Relaxed structures from a DFT study of one Ag atom on free-standing monolayer 1H-MoS2 with two S vacancies, one in each face and as close as they can be, at 6% biaxial tension

They can include metastable forms and reference structures, such as a clean host or a free molecule. Learned potentials proposed many of the starting structures, and made any amorphous part.

A slab (AgMo27S52, net moment 1 μB), relaxed in r2SCAN+rVV10:
80
Lattice="15.1323 8.7367 0 -15.1323 8.7367 0 0 0 17" pbc="T T F"
S -5.042 2.91 6.791
S -1.675 2.877 6.787
S 1.68 2.908 6.773
S 5.047 2.918 6.784
S -10.087 5.822 6.781
S -6.725 5.821 6.779
S -3.365 5.82 6.78
S -0.003 5.819 6.782
S 3.367 5.835 6.774
S 6.727 5.828 6.775
S 10.092 5.828 6.782
S -11.796 8.749 6.793
S -8.409 8.737 6.779
S -5.049 8.731 6.776
S -1.685 8.732 6.775
S 1.68 8.736 6.775
S 5.046 8.742 6.775
S 8.41 8.739 6.779
S 11.803 8.748 6.787
S -6.726 11.649 6.776
S -3.371 11.638 6.774
S -0.005 11.642 6.784
S 3.361 11.649 6.778
S 6.728 11.649 6.778
S -1.679 14.562 6.774
S 1.658 14.575 6.792
Mo -1.736 1.003 8.321
Mo 1.734 1.048 8.293
Mo -6.726 3.882 8.283
Mo -3.365 3.888 8.291
Mo -0.002 3.867 8.276
Mo 3.368 3.905 8.279
Mo 6.729 3.889 8.277
Mo -11.772 6.795 8.276
Mo -8.406 6.793 8.279
Mo -5.045 6.792 8.279
Mo -1.686 6.795 8.278
Mo 1.684 6.798 8.276
Mo 5.046 6.801 8.275
Mo 8.405 6.798 8.277
Mo 11.782 6.804 8.276
Mo -10.082 9.712 8.282
Mo -6.728 9.707 8.277
Mo -3.368 9.701 8.276
Mo -0.004 9.7 8.277
Mo 3.362 9.708 8.277
Mo 6.727 9.708 8.278
Mo 10.083 9.706 8.29
Mo -5.046 12.615 8.276
Mo -1.699 12.603 8.28
Mo 1.681 12.61 8.283
Mo 5.046 12.618 8.279
Mo -0.039 15.444 8.294
S -5.05 2.914 9.783
S -1.675 2.909 9.798
S 1.685 2.925 9.788
S 5.05 2.922 9.774
S -10.088 5.823 9.774
S -6.726 5.825 9.781
S -3.365 5.831 9.783
S -0.001 5.82 9.77
S 3.368 5.839 9.778
S 6.726 5.829 9.777
S 10.091 5.826 9.769
S -11.787 8.742 9.774
S -8.404 8.737 9.779
S -5.048 8.734 9.778
S -1.686 8.732 9.778
S 1.68 8.735 9.777
S 5.044 8.74 9.777
S 8.4 8.734 9.782
S 11.776 8.731 9.797
S -6.725 11.65 9.777
S -3.374 11.636 9.779
S -0.006 11.637 9.774
S 3.364 11.645 9.779
S 6.724 11.648 9.78
S -1.691 14.55 9.788
S 1.668 14.571 9.774
Ag -15.108 8.721 10.227

A slab (AgMo27S52, net moment 1 μB), relaxed in r2SCAN+rVV10:
80
Lattice="15.1323 8.7367 0 -15.1323 8.7367 0 0 0 17" pbc="T T F"
S -5.049 2.918 6.784
S -1.682 2.907 6.773
S 1.672 2.875 6.786
S 5.04 2.91 6.79
S -10.094 5.829 6.783
S -6.729 5.829 6.775
S -3.369 5.835 6.774
S 0 5.818 6.782
S 3.361 5.819 6.779
S 6.722 5.821 6.778
S 10.084 5.822 6.78
S -11.807 8.748 6.786
S -8.412 8.739 6.78
S -5.048 8.742 6.776
S -1.682 8.736 6.776
S 1.682 8.732 6.775
S 5.046 8.732 6.776
S 8.406 8.737 6.778
S 11.793 8.748 6.792
S -6.731 11.649 6.779
S -3.363 11.649 6.779
S 0.002 11.643 6.784
S 3.368 11.639 6.774
S 6.724 11.649 6.775
S -1.66 14.576 6.792
S 1.677 14.564 6.774
Mo -1.736 1.046 8.292
Mo 1.732 1.001 8.319
Mo -6.731 3.888 8.277
Mo -3.369 3.904 8.279
Mo 0 3.866 8.275
Mo 3.362 3.887 8.29
Mo 6.723 3.882 8.282
Mo -11.785 6.804 8.276
Mo -8.407 6.798 8.278
Mo -5.048 6.801 8.276
Mo -1.686 6.798 8.276
Mo 1.683 6.794 8.277
Mo 5.042 6.792 8.278
Mo 8.403 6.792 8.278
Mo 11.769 6.795 8.275
Mo -10.086 9.706 8.29
Mo -6.73 9.708 8.279
Mo -3.364 9.708 8.277
Mo 0.001 9.701 8.278
Mo 3.365 9.702 8.276
Mo 6.725 9.706 8.277
Mo 10.079 9.711 8.282
Mo -5.049 12.618 8.278
Mo -1.683 12.611 8.282
Mo 1.696 12.604 8.279
Mo 5.043 12.615 8.276
Mo 0.038 15.447 8.293
S -5.052 2.922 9.774
S -1.687 2.924 9.788
S 1.672 2.907 9.796
S 5.046 2.914 9.783
S -10.094 5.826 9.77
S -6.728 5.828 9.777
S -3.37 5.838 9.779
S -0.001 5.819 9.77
S 3.363 5.83 9.782
S 6.723 5.825 9.78
S 10.085 5.823 9.773
S -11.779 8.732 9.797
S -8.403 8.734 9.782
S -5.047 8.74 9.778
S -1.683 8.735 9.777
S 1.683 8.733 9.778
S 5.046 8.733 9.777
S 8.402 8.736 9.779
S 11.785 8.742 9.773
S -6.727 11.648 9.78
S -3.366 11.646 9.779
S 0.004 11.638 9.774
S 3.371 11.636 9.779
S 6.723 11.649 9.777
S -1.67 14.572 9.774
S 1.689 14.551 9.788
Ag 15.107 8.722 10.227

A slab (AgMo27S52, net moment 1 μB), relaxed in r2SCAN+rVV10:
80
Lattice="15.1323 8.7367 0 -15.1323 8.7367 0 0 0 17" pbc="T T F"
S -3.327 6.053 6.937
S 8.237 8.588 6.938
S 1.694 3.014 6.963
S -1.679 3.154 6.984
S 6.663 5.747 6.982
S -6.661 5.759 7.003
S 0.033 5.936 7.007
S 3.369 5.858 6.98
S 11.583 8.629 6.985
S -11.666 8.671 6.955
S -8.353 8.677 6.984
S 5.029 8.721 6.991
S -5.044 8.761 6.99
S -1.645 8.832 6.985
S 1.708 8.784 6.985
S -10.093 11.606 6.992
S -6.756 11.605 6.98
S -3.394 11.627 6.982
S 3.445 11.628 6.989
S 6.817 11.622 7.003
S 0.034 11.674 7.006
S -5.115 14.48 7.004
S -1.744 14.491 6.976
S 1.78 14.488 6.964
S 5.11 14.518 7.009
S -4.822 2.785 7.066
Ag 14.565 9.02 7.751
Mo -13.132 9.843 8.443
Mo -2.95 1.711 8.517
Mo -6.625 3.825 8.503
Mo 3.371 3.924 8.483
Mo 0.056 4.018 8.51
Mo -3.266 4.266 8.506
Mo -8.338 6.748 8.497
Mo 8.301 6.702 8.497
Mo -5.019 6.842 8.497
Mo 5.029 6.775 8.493
Mo -1.658 6.934 8.498
Mo 1.72 6.864 8.494
Mo 9.816 9.429 8.505
Mo -10.022 9.642 8.485
Mo -6.726 9.687 8.492
Mo -3.357 9.731 8.493
Mo 3.387 9.712 8.496
Mo 6.706 9.659 8.498
Mo 0.038 9.755 8.495
Mo -8.434 12.563 8.489
Mo -5.093 12.555 8.492
Mo -1.722 12.579 8.492
Mo 1.786 12.596 8.499
Mo 5.123 12.577 8.499
Mo 0.053 15.166 8.481
Mo -3.434 15.414 8.508
Mo 3.416 15.494 8.5
S -4.828 2.79 9.953
S 1.705 2.985 9.998
S -1.68 3.175 10.031
S 6.659 5.741 10.003
S -10.022 5.785 9.989
S -6.663 5.765 9.996
S 3.37 5.848 10
S 0.038 5.944 9.991
S 11.563 8.616 10.026
S -11.691 8.691 10.007
S -8.361 8.684 9.999
S 5.027 8.717 10
S -5.046 8.766 9.998
S -1.646 8.835 10.005
S 1.708 8.783 10.005
S -10.098 11.603 9.979
S -6.76 11.605 10.001
S -3.394 11.628 10.002
S 3.444 11.627 10.008
S 6.814 11.621 9.998
S 0.031 11.675 9.982
S -5.122 14.471 9.991
S -1.721 14.483 10.012
S 1.779 14.499 10.032
S -3.328 6.06 10.063
S 8.231 8.584 10.061

A slab (AgMo27S52, net moment 1 μB), relaxed in r2SCAN+rVV10:
80
Lattice="15.1323 8.7367 0 -15.1323 8.7367 0 0 0 17" pbc="T T F"
S -3.326 6.058 6.937
S 8.234 8.583 6.939
S -4.826 2.788 7.047
S 1.708 2.985 7.002
S -1.678 3.174 6.969
S 6.662 5.739 6.997
S -10.02 5.784 7.012
S -6.661 5.763 7.004
S 3.373 5.847 7
S 0.04 5.942 7.009
S 11.564 8.614 6.973
S -11.688 8.69 6.994
S -8.358 8.682 7.001
S 5.03 8.715 7
S -5.043 8.764 7.002
S -1.644 8.833 6.995
S 1.711 8.781 6.995
S -10.095 11.601 7.022
S -6.757 11.603 6.999
S -3.392 11.625 6.998
S 3.447 11.625 6.992
S 6.817 11.619 7.002
S 0.034 11.673 7.018
S -5.12 14.468 7.009
S -1.72 14.48 6.987
S 1.782 14.496 6.967
Mo -2.948 1.71 8.482
Mo -6.622 3.823 8.497
Mo 3.374 3.923 8.517
Mo 0.059 4.016 8.49
Mo -3.264 4.264 8.494
Mo -8.335 6.746 8.503
Mo 8.304 6.7 8.503
Mo -5.017 6.84 8.503
Mo 5.031 6.773 8.508
Mo -1.656 6.932 8.502
Mo 1.722 6.863 8.506
Mo 9.819 9.427 8.494
Mo -10.019 9.64 8.515
Mo -6.723 9.685 8.508
Mo -3.355 9.729 8.507
Mo 3.389 9.71 8.504
Mo 6.708 9.658 8.502
Mo 0.04 9.753 8.505
Mo -8.431 12.562 8.511
Mo -5.09 12.553 8.508
Mo -1.72 12.576 8.508
Mo 1.789 12.594 8.501
Mo 5.126 12.576 8.501
Mo 0.054 15.162 8.517
Mo -3.432 15.412 8.491
Mo 3.418 15.492 8.5
Mo -13.129 9.843 8.556
Ag 14.568 9.017 9.241
S -4.819 2.783 9.934
S 1.697 3.014 10.037
S -1.677 3.151 10.015
S 6.666 5.745 10.018
S -6.659 5.757 9.997
S 0.036 5.934 9.993
S 3.372 5.857 10.02
S 11.587 8.627 10.014
S -11.663 8.669 10.045
S -8.351 8.675 10.016
S 5.032 8.719 10.009
S -5.042 8.759 10.01
S -1.642 8.83 10.015
S 1.711 8.782 10.015
S -10.09 11.605 10.008
S -6.754 11.603 10.02
S -3.392 11.624 10.018
S 3.447 11.626 10.011
S 6.82 11.62 9.997
S 0.037 11.672 9.994
S -5.113 14.478 9.996
S -1.742 14.488 10.023
S 1.782 14.486 10.036
S 5.112 14.517 9.991
S -3.324 6.051 10.063
S 8.24 8.586 10.062
